Relaxed structures from a DFT study of Ni on Ga's site at the threading mixed (a+c) dislocation in GaN (P63mc)

They can include metastable forms and reference structures, such as a clean host or a free molecule. Learned potentials proposed many of the starting structures, and made any amorphous part.

The defect in the dipole's cell (Ga335N336Ni, net moment 1 μB), relaxed in r2SCAN:
672
Lattice="19.2073 -19.3712 2.4399 18.9034 19.3712 -3.2153 0 0 10.3674" pbc="T T T"
N 16.954 11.995 -1.869
N 21.713 9.214 -1.77
N 20.17 11.984 -1.757
N 23.338 11.994 -1.791
N 15.478 14.844 -1.816
N 18.727 14.768 -1.662
Ga 13.677 10.166 -1.554
N 21.921 14.762 -1.638
Ga 28.062 7.434 -1.49
N 17.452 17.571 -1.451
Ga 26.457 10.157 -1.365
N 20.628 17.535 -1.437
Ga 16.894 10.119 -1.276
Ga 15.338 12.948 -1.321
Ga 24.922 7.424 -1.187
Ga 23.303 10.158 -1.175
Ga 24.94 12.913 -1.184
Ga 26.64 4.721 -1.102
Ga 18.551 7.35 -1.137
Ga 21.763 7.387 -1.078
Ga 20.117 10.133 -1.147
Ga 18.574 12.899 -1.13
Ga 21.775 12.906 -1.089
Ga 17.154 15.699 -1.006
Ga 20.344 4.613 -0.905
Ga 23.524 4.647 -0.925
Ga 20.359 15.671 -0.942
Ga 28.596 2.085 -0.773
Ga 25.465 1.911 -0.679
Ga 19.082 18.452 -0.721
Ga 35.325 0.982 -0.645
Ga 32.181 1.293 -0.623
Ga 19.146 1.822 -0.616
Ga 22.307 1.865 -0.622
Ga 30.319 -0.519 -0.499
N 32.526 4.808 -0.425
Ga 21.062 -0.928 -0.289
Ga 24.224 -0.89 -0.314
Ga 27.365 -0.809 -0.33
N 7.075 4.641 -0.284
Ga 34.122 3.803 -0.15
Ga 12.85 0.539 -0.125
N 10.35 4.575 -0.115
N 8.859 7.396 -0.066
Ga 26.215 -3.633 0.026
Ga 9.88 0.841 0.029
Ga 3.563 0.919 0.044
Ga 6.729 0.912 0.035
N 31.309 -4.391 0.116
N 10.522 10.208 0.097
Ga 29.488 -3.554 0.242
N 12.117 7.325 0.218
Ga 16.794 -3.799 0.317
Ga 5.438 3.695 0.258
Ga 8.65 3.664 0.328
N 13.713 4.41 0.401
N 29.678 4.742 0.369
Ga 7.207 6.469 0.45
N 28.005 7.448 0.448
N 13.722 10.18 0.419
Ga 11.924 3.576 0.556
Ga 10.426 6.413 0.637
N 15.33 7.283 0.592
N 26.414 10.175 0.579
N 15.374 12.968 0.647
Ga 31.273 -6.289 0.722
N 12.201 -4.772 0.724
Ni 31.27 3.959 0.743
N 16.918 10.122 0.69
Ga 15.398 -6.587 0.83
N 26.634 4.686 0.839
N 18.57 7.33 0.826
N 24.906 7.413 0.759
N 20.118 10.134 0.811
N 23.283 10.164 0.776
N 18.573 12.916 0.83
N 24.897 12.942 0.765
N 10.642 -7.438 0.885
N 17.136 4.504 0.933
Ga 29.641 6.583 0.904
N 21.768 7.373 0.876
Ga 12.08 9.206 0.864
N 21.751 12.926 0.864
N 33.482 -1.652 0.991
N 23.542 4.62 1.026
Ga 13.672 6.289 1.016
N 17.132 15.726 0.955
N 20.324 15.703 1.015
N 20.373 4.58 1.055
Ga 28.028 9.261 1.066
Ga 13.693 12.057 1.069
N 7.552 -7.392 1.239
Ga 13.845 -4.065 1.184
Ga 33.127 -3.533 1.239
N 28.629 1.987 1.172
Ga 15.276 9.174 1.188
N 19.041 18.493 1.233
Ga 12.275 -6.584 1.333
N 9.224 -4.666 1.266
N 35.353 1.03 1.314
N 32.227 1.352 1.32
N 19.173 1.779 1.343
N 22.337 1.832 1.336
N 25.497 1.872 1.28
Ga 26.519 6.529 1.336
Ga 24.884 9.247 1.349
Ga 16.933 11.981 1.348
N 30.296 -0.536 1.429
N 16.016 1.634 1.357
Ga 28.232 3.817 1.442
Ga 16.955 6.4 1.407
Ga 18.512 9.199 1.405
Ga 23.341 11.991 1.442
Ga 15.449 14.799 1.395
Ga 10.695 -9.241 1.504
N 6.159 -4.61 1.494
Ga 23.381 6.478 1.53
Ga 21.72 9.225 1.459
Ga 20.158 11.976 1.468
N 11.202 -1.985 1.563
N 24.248 -0.926 1.641
N 27.376 -0.86 1.621
Ga 15.618 3.505 1.596
Ga 20.195 6.45 1.555
Ga 18.702 14.745 1.559
Ga 21.902 14.746 1.591
N 8.056 -1.85 1.681
N 14.766 -1.364 1.706
N 17.908 -1.059 1.727
N 21.087 -0.967 1.668
Ga 35.142 -0.854 1.731
Ga 25.159 3.733 1.699
Ga 9.164 -6.505 1.78
Ga 10.829 -3.823 1.848
N 4.894 -1.833 1.755
N 12.834 0.568 1.805
Ga 18.82 3.652 1.751
Ga 22.01 3.698 1.778
N 34.113 3.873 1.791
Ga 17.427 17.535 1.773
Ga 20.6 17.512 1.79
N 23.036 -3.714 1.948
Ga 32.116 -0.575 1.873
N 19.876 -3.751 2.022
N 26.243 -3.677 1.988
N 3.59 0.942 2
N 6.754 0.939 1.99
N 9.896 0.882 1.981
Ga 27.147 1.024 2.003
Ga 30.337 1.453 1.996
N 23.062 -14.725 2.117
Ga 7.765 -3.709 2.132
Ga 17.675 0.828 2.109
Ga 20.811 0.909 2.086
Ga 23.972 0.949 2.056
Ga 33.851 2.014 2.107
N 19.889 -14.722 2.181
N 24.824 -11.969 2.248
N 21.623 -6.488 2.188
N 24.817 -6.461 2.172
N 29.513 -3.562 2.19
N 5.464 3.72 2.216
N 21.624 -11.981 2.263
N 23.267 -9.226 2.258
N 26.485 -9.198 2.318
N 28.057 -6.399 2.323
N 16.772 -3.882 2.254
Ga 4.629 -3.693 2.251
Ga 14.655 0.576 2.252
N 8.681 3.699 2.291
N 16.763 -14.655 2.366
N 18.467 -11.968 2.421
N 20.09 -9.247 2.354
N 18.473 -6.538 2.37
Ga 19.559 -1.885 2.443
Ga 22.721 -1.842 2.389
Ga 25.884 -1.796 2.385
Ga 29.051 -1.668 2.356
Ga 12.881 -1.403 2.407
Ga 9.705 -1.003 2.383
Ga 6.519 -0.931 2.447
N 7.23 6.488 2.41
Ga 19.601 -18.45 2.514
Ga 16.395 -2.035 2.534
Ga 3.345 -0.924 2.483
N 11.957 3.596 2.514
N 30.949 3.823 2.479
N 16.933 -9.254 2.613
N 10.462 6.431 2.604
Ga 21.466 -15.684 2.715
N 15.32 -11.931 2.737
N 31.34 -6.292 2.7
Ga 21.494 -4.624 2.691
Ga 24.671 -4.586 2.669
Ga 11.563 1.699 2.713
Ga 2.041 1.847 2.724
Ga 8.383 1.817 2.722
Ga 5.209 1.85 2.706
Ga 18.319 -15.674 2.823
Ga 23.218 -12.908 2.847
Ga 23.237 -7.373 2.843
N 15.339 -6.556 2.769
Ga 27.929 -4.497 2.796
Ga 32.628 4.705 2.797
N 29.533 6.565 2.841
N 12.116 9.199 2.837
Ga 20.054 -12.92 2.931
Ga 21.693 -10.155 2.933
Ga 24.872 -10.126 2.908
Ga 20.087 -7.411 2.948
Ga 26.442 -7.327 2.899
Ga 18.389 -4.684 2.858
Ga 7.095 4.614 2.937
Ga 28.083 -10.113 3.034
N 13.783 -9.233 3.007
N 13.726 -3.778 3.001
N 13.735 6.299 2.994
N 27.966 9.249 3.009
N 13.716 12.068 3.043
Ga 18.547 -10.163 3.11
Ga 29.678 -7.272 3.137
Ga 10.357 4.532 3.098
Ga 16.923 -12.882 3.158
N 12.197 -11.879 3.2
Ga 16.966 -7.44 3.231
N 33.114 -3.531 3.193
Ga 8.848 7.38 3.151
N 15.307 9.172 3.16
N 12.212 -6.524 3.273
Ga 15.318 -4.719 3.327
N 26.451 6.489 3.281
N 24.852 9.233 3.296
Ga 10.488 10.195 3.308
N 16.954 11.995 3.315
Ga 15.407 -10.145 3.438
N 10.634 -9.203 3.444
Ga 31.358 -4.424 3.351
N 28.082 3.742 3.376
N 16.98 6.38 3.373
Ga 12.078 7.299 3.428
N 18.525 9.195 3.367
N 21.711 9.214 3.413
N 20.17 11.984 3.426
N 23.337 11.995 3.393
N 15.479 14.843 3.367
N 15.543 3.521 3.53
N 20.182 6.426 3.512
N 23.34 6.447 3.481
N 18.727 14.768 3.522
N 21.921 14.762 3.546
Ga 13.805 -12.823 3.57
N 25.072 3.68 3.646
Ga 13.758 4.42 3.64
Ga 29.646 4.795 3.553
Ga 13.677 10.166 3.63
Ga 13.839 -7.441 3.668
N 9.103 -6.462 3.723
N 35.105 -0.815 3.683
N 18.772 3.621 3.709
N 21.951 3.654 3.732
Ga 28.038 7.464 3.701
N 20.628 17.535 3.747
N 17.451 17.571 3.733
N 10.734 -3.738 3.783
N 32.079 -0.563 3.808
Ga 15.296 7.291 3.802
Ga 26.449 10.167 3.819
Ga 12.266 -10.101 3.87
N 30.3 1.393 3.949
Ga 16.893 10.119 3.908
Ga 15.338 12.948 3.863
Ga 12.349 -4.725 3.97
N 20.757 0.86 4.039
N 23.911 0.895 4.012
N 27.092 0.975 3.963
Ga 18.549 7.351 4.046
Ga 24.914 7.427 3.996
Ga 20.116 10.133 4.037
Ga 23.3 10.159 4.009
Ga 24.938 12.917 4
Ga 10.706 -7.414 4.129
N 7.699 -3.66 4.078
N 17.625 0.788 4.059
N 33.841 2.092 4.053
Ga 17.087 4.556 4.145
Ga 26.613 4.719 4.089
Ga 21.76 7.388 4.106
Ga 18.573 12.899 4.053
Ga 21.774 12.907 4.094
N 4.579 -3.655 4.203
Ga 33.461 -1.726 4.21
N 14.619 0.55 4.185
Ga 17.154 15.699 4.178
Ga 20.358 15.672 4.242
N 22.669 -1.893 4.344
N 25.836 -1.849 4.34
N 28.978 -1.749 4.309
N 12.826 -1.327 4.343
N 9.646 -0.952 4.343
Ga 20.34 4.613 4.279
Ga 23.513 4.647 4.259
N 19.508 -1.939 4.398
N 3.295 -0.884 4.437
N 6.461 -0.885 4.403
Ga 28.59 2.1 4.408
N 19.626 -18.42 4.47
Ga 7.579 -7.391 4.478
Ga 9.253 -4.69 4.509
N 16.392 -2.113 4.485
Ga 35.335 0.975 4.541
Ga 25.463 1.911 4.505
Ga 19.081 18.452 4.463
N 21.445 -4.664 4.643
N 24.644 -4.619 4.629
Ga 32.21 1.261 4.557
Ga 15.99 1.711 4.579
Ga 19.145 1.822 4.567
Ga 22.306 1.865 4.562
N 21.485 -15.66 4.669
Ga 6.152 -4.625 4.729
Ga 30.315 -0.5 4.691
N 11.5 1.782 4.672
N 1.994 1.887 4.678
N 5.166 1.89 4.661
N 8.343 1.865 4.679
N 32.537 4.764 4.748
N 18.327 -15.64 4.772
N 23.228 -12.891 4.801
N 23.219 -7.387 4.798
N 18.314 -4.74 4.803
N 27.921 -4.544 4.767
Ga 11.149 -2.071 4.796
N 20.049 -12.902 4.881
N 21.68 -10.151 4.884
N 24.879 -10.122 4.866
N 20.044 -7.43 4.895
N 26.447 -7.342 4.863
Ga 8.025 -1.883 4.907
Ga 14.737 -1.283 4.944
Ga 17.887 -0.997 4.949
Ga 21.062 -0.928 4.895
Ga 24.223 -0.891 4.87
Ga 27.363 -0.809 4.854
N 7.076 4.641 4.899
N 28.108 -10.113 5
Ga 4.865 -1.855 4.983
Ga 34.156 3.788 5.025
N 16.9 -12.858 5.101
N 18.514 -10.161 5.055
N 29.714 -7.288 5.11
Ga 12.85 0.539 5.058
N 10.35 4.575 5.069
N 8.859 7.396 5.118
Ga 18.089 -17.505 5.229
N 16.9 -7.469 5.174
Ga 23.012 -3.68 5.175
Ga 26.215 -3.633 5.21
Ga 9.88 0.841 5.213
Ga 3.565 0.919 5.228
Ga 6.73 0.912 5.219
Ga 23.098 -14.752 5.345
N 15.202 -4.809 5.265
N 31.309 -4.392 5.299
Ga 19.863 -3.712 5.255
N 10.522 10.208 5.28
Ga 19.941 -14.756 5.414
N 15.353 -10.156 5.38
Ga 21.623 -6.463 5.42
Ga 24.8 -6.433 5.398
Ga 29.492 -3.553 5.426
Ga 5.439 3.695 5.441
N 12.117 7.325 5.402
N 13.748 -12.826 5.519
Ga 21.655 -11.992 5.496
Ga 24.834 -11.978 5.474
Ga 23.273 -9.216 5.488
Ga 26.472 -9.192 5.54
Ga 28.023 -6.377 5.541
Ga 16.794 -3.799 5.501
Ga 8.65 3.664 5.512
N 29.551 4.808 5.479
Ga 16.838 -14.704 5.602
Ga 20.116 -9.24 5.591
N 13.764 -7.474 5.608
Ga 18.495 -6.511 5.611
N 13.712 4.41 5.585
Ga 7.207 6.469 5.634
N 27.989 7.47 5.643
N 13.721 10.181 5.603
Ga 18.518 -11.988 5.659
Ga 11.924 3.576 5.739
N 12.2 -10.125 5.81
Ga 10.426 6.413 5.821
N 15.329 7.283 5.775
N 26.409 10.183 5.764
N 15.374 12.969 5.83
Ga 16.981 -9.267 5.853
Ga 31.273 -6.289 5.906
N 12.202 -4.768 5.908
Ga 31.189 4.064 5.878
N 24.896 7.418 5.941
N 16.917 10.123 5.874
N 24.895 12.946 5.949
Ga 15.391 -11.971 5.976
Ga 15.398 -6.585 6.014
N 26.606 4.69 6.032
N 18.568 7.33 6.01
Ga 12.08 9.206 6.048
N 20.117 10.134 5.995
N 23.28 10.166 5.96
N 18.573 12.917 6.014
N 21.75 12.928 6.048
N 10.64 -7.431 6.068
N 17.134 4.504 6.116
Ga 29.615 6.606 6.102
N 21.764 7.374 6.06
N 17.133 15.727 6.139
N 33.48 -1.655 6.172
N 20.369 4.581 6.239
N 23.531 4.622 6.211
Ga 13.672 6.289 6.2
N 20.323 15.704 6.198
Ga 13.843 -9.264 6.251
Ga 28.021 9.277 6.257
Ga 13.693 12.057 6.253
Ga 12.267 -11.917 6.447
N 7.549 -7.385 6.421
N 9.223 -4.663 6.45
Ga 13.845 -4.061 6.368
Ga 33.129 -3.534 6.424
N 28.645 2.025 6.361
Ga 15.276 9.175 6.372
N 19.041 18.494 6.416
Ga 12.275 -6.581 6.517
N 35.353 1.029 6.499
N 32.237 1.334 6.491
N 16.016 1.633 6.541
N 19.173 1.779 6.527
N 22.338 1.833 6.519
N 25.499 1.875 6.463
Ga 26.506 6.536 6.519
Ga 24.881 9.251 6.534
Ga 16.933 11.982 6.532
N 30.293 -0.527 6.614
Ga 28.214 3.855 6.641
Ga 16.954 6.4 6.591
Ga 18.511 9.2 6.589
Ga 21.718 9.226 6.643
Ga 23.34 11.993 6.626
Ga 15.449 14.8 6.579
Ga 10.69 -9.233 6.687
N 6.158 -4.607 6.678
N 11.201 -1.984 6.746
Ga 20.193 6.451 6.739
Ga 23.376 6.48 6.715
Ga 20.157 11.977 6.652
Ga 18.702 14.745 6.743
N 24.248 -0.926 6.825
N 27.378 -0.853 6.804
Ga 15.617 3.505 6.78
Ga 21.902 14.747 6.775
N 4.893 -1.832 6.939
N 8.056 -1.849 6.865
N 14.766 -1.365 6.89
N 17.908 -1.06 6.911
N 21.087 -0.967 6.852
Ga 35.139 -0.854 6.915
Ga 18.818 3.651 6.935
Ga 25.144 3.733 6.884
Ga 9.162 -6.501 6.964
Ga 10.829 -3.821 7.032
N 12.834 0.569 6.988
Ga 22.004 3.697 6.963
N 34.138 3.87 6.958
Ga 17.428 17.537 6.957
Ga 20.6 17.513 6.974
N 23.036 -3.713 7.132
Ga 32.112 -0.58 7.061
N 18.043 -17.457 7.183
N 19.876 -3.752 7.206
N 26.245 -3.674 7.172
N 3.59 0.943 7.183
N 6.754 0.94 7.174
N 9.896 0.882 7.164
Ga 23.974 0.949 7.24
Ga 27.159 1.033 7.18
Ga 30.362 1.479 7.211
N 23.064 -14.725 7.3
Ga 7.764 -3.707 7.316
Ga 17.675 0.827 7.293
Ga 20.811 0.909 7.269
Ga 33.843 2.019 7.292
N 19.893 -14.721 7.363
N 21.626 -11.981 7.447
N 24.825 -11.969 7.432
N 23.267 -9.226 7.442
N 21.623 -6.488 7.372
N 24.817 -6.46 7.355
N 16.772 -3.883 7.438
Ga 4.628 -3.691 7.435
N 29.514 -3.559 7.372
Ga 14.655 0.576 7.436
N 5.465 3.72 7.399
N 16.775 -14.654 7.544
N 20.091 -9.247 7.538
N 26.486 -9.197 7.502
N 28.058 -6.398 7.507
Ga 29.052 -1.665 7.539
N 8.682 3.699 7.474
N 18.469 -11.968 7.604
N 18.473 -6.539 7.554
Ga 19.559 -1.886 7.627
Ga 22.721 -1.841 7.573
Ga 25.886 -1.791 7.569
Ga 12.88 -1.401 7.59
Ga 9.704 -1.003 7.567
Ga 6.518 -0.93 7.631
N 7.23 6.488 7.594
Ga 19.604 -18.451 7.698
Ga 16.394 -2.036 7.718
Ga 3.344 -0.924 7.667
N 11.957 3.596 7.698
N 31.091 3.722 7.689
N 16.933 -9.257 7.796
N 10.462 6.431 7.788
Ga 21.469 -15.684 7.899
N 15.327 -11.939 7.919
N 31.34 -6.292 7.884
Ga 21.494 -4.624 7.875
Ga 24.672 -4.584 7.853
Ga 11.563 1.7 7.897
Ga 2.041 1.847 7.908
Ga 8.383 1.818 7.905
Ga 5.209 1.85 7.889
Ga 18.328 -15.674 8.005
Ga 23.219 -12.908 8.03
Ga 23.238 -7.372 8.026
N 15.339 -6.559 7.953
Ga 18.39 -4.685 8.042
Ga 27.93 -4.495 7.98
Ga 32.684 4.689 8.029
N 29.566 6.502 8.045
N 12.116 9.199 8.021
Ga 20.057 -12.919 8.115
Ga 21.694 -10.154 8.117
Ga 24.873 -10.126 8.092
Ga 20.088 -7.411 8.132
Ga 26.443 -7.327 8.083
Ga 7.095 4.614 8.121
Ga 28.083 -10.113 8.217
N 13.784 -9.237 8.191
N 13.727 -3.779 8.186
N 13.735 6.299 8.178
N 27.977 9.231 8.197
N 13.717 12.068 8.226
Ga 16.932 -12.885 8.345
Ga 18.549 -10.164 8.294
Ga 29.678 -7.271 8.32
Ga 10.357 4.532 8.282
Ga 8.848 7.38 8.335
N 15.307 9.172 8.344
N 12.196 -11.892 8.387
Ga 16.966 -7.442 8.415
N 33.116 -3.53 8.378
N 12.213 -6.526 8.456
Ga 15.318 -4.721 8.511
Ga 31.36 -4.423 8.536
N 26.457 6.488 8.461
N 24.855 9.231 8.48
Ga 10.488 10.195 8.492
Ga 15.409 -10.147 8.623
N 10.635 -9.205 8.628
N 28.152 3.773 8.593
N 16.981 6.38 8.557
Ga 12.079 7.299 8.611
N 18.526 9.195 8.551
Ga 13.822 -12.811 8.75
N 15.544 3.521 8.714
N 20.185 6.426 8.696
N 23.346 6.447 8.666
N 25.092 3.682 8.831
Ga 13.758 4.42 8.824
Ga 29.803 4.704 8.762
Ga 13.839 -7.444 8.852
N 9.103 -6.462 8.908
N 35.107 -0.812 8.867
N 18.775 3.621 8.893
N 21.959 3.656 8.918
N 10.734 -3.738 8.967
N 32.085 -0.559 8.996
Ga 15.297 7.291 8.986
Ga 12.266 -10.105 9.053
N 27.09 0.978 9.138
N 30.278 1.339 9.142
Ga 12.349 -4.726 9.153
N 17.626 0.788 9.242
N 20.758 0.861 9.223
N 23.912 0.897 9.195
N 33.83 2.097 9.24
Ga 10.708 -7.414 9.312
N 7.699 -3.659 9.262
Ga 17.089 4.556 9.329
N 4.578 -3.653 9.386
Ga 33.464 -1.72 9.395
N 14.619 0.55 9.369
N 22.67 -1.892 9.527
N 25.837 -1.847 9.523
N 28.974 -1.763 9.495
N 12.826 -1.326 9.526
N 9.646 -0.952 9.527
N 19.509 -1.939 9.582
N 3.295 -0.883 9.621
N 6.461 -0.884 9.587
N 19.626 -18.421 9.654
Ga 7.576 -7.386 9.663
Ga 9.253 -4.69 9.693
N 16.392 -2.113 9.669
N 21.445 -4.663 9.827
N 24.644 -4.619 9.812
Ga 15.99 1.711 9.763
N 5.165 1.89 9.844
N 21.488 -15.66 9.852
Ga 6.151 -4.623 9.913
N 11.5 1.782 9.855
N 1.992 1.888 9.862
N 8.343 1.865 9.862
N 18.336 -15.641 9.955
N 23.229 -12.891 9.985
N 24.879 -10.122 10.05
N 23.219 -7.387 9.981
N 26.447 -7.343 10.047
N 18.314 -4.74 9.987
N 27.92 -4.548 9.951
Ga 11.149 -2.071 9.979
N 20.051 -12.902 10.065
N 21.681 -10.151 10.068
N 20.045 -7.429 10.079
Ga 8.025 -1.883 10.091
Ga 14.737 -1.283 10.128
Ga 17.887 -0.997 10.132
N 18.515 -10.161 10.239
N 28.108 -10.113 10.184
Ga 4.865 -1.854 10.167
N 16.906 -12.86 10.286
N 29.714 -7.289 10.294
Ga 18.088 -17.505 10.413
N 16.9 -7.47 10.358
N 15.202 -4.811 10.449
Ga 19.863 -3.712 10.439
Ga 23.012 -3.679 10.359
Ga 23.1 -14.752 10.529
Ga 19.945 -14.756 10.599
N 15.356 -10.158 10.563
Ga 21.623 -6.463 10.604
Ga 24.8 -6.432 10.581
N 13.761 -12.842 10.685
Ga 21.656 -11.992 10.68
Ga 24.835 -11.978 10.657
Ga 23.273 -9.216 10.671
Ga 26.472 -9.192 10.724
Ga 28.022 -6.379 10.725
Ga 16.849 -14.707 10.788
Ga 18.521 -11.987 10.844
Ga 20.117 -9.239 10.775
N 13.764 -7.478 10.791
Ga 18.495 -6.511 10.795
N 12.203 -10.138 10.992
Ga 16.982 -9.267 11.038
Ga 15.395 -11.973 11.162
Ga 13.844 -9.268 11.435
Ga 12.282 -11.933 11.63
N 18.039 -17.456 12.366
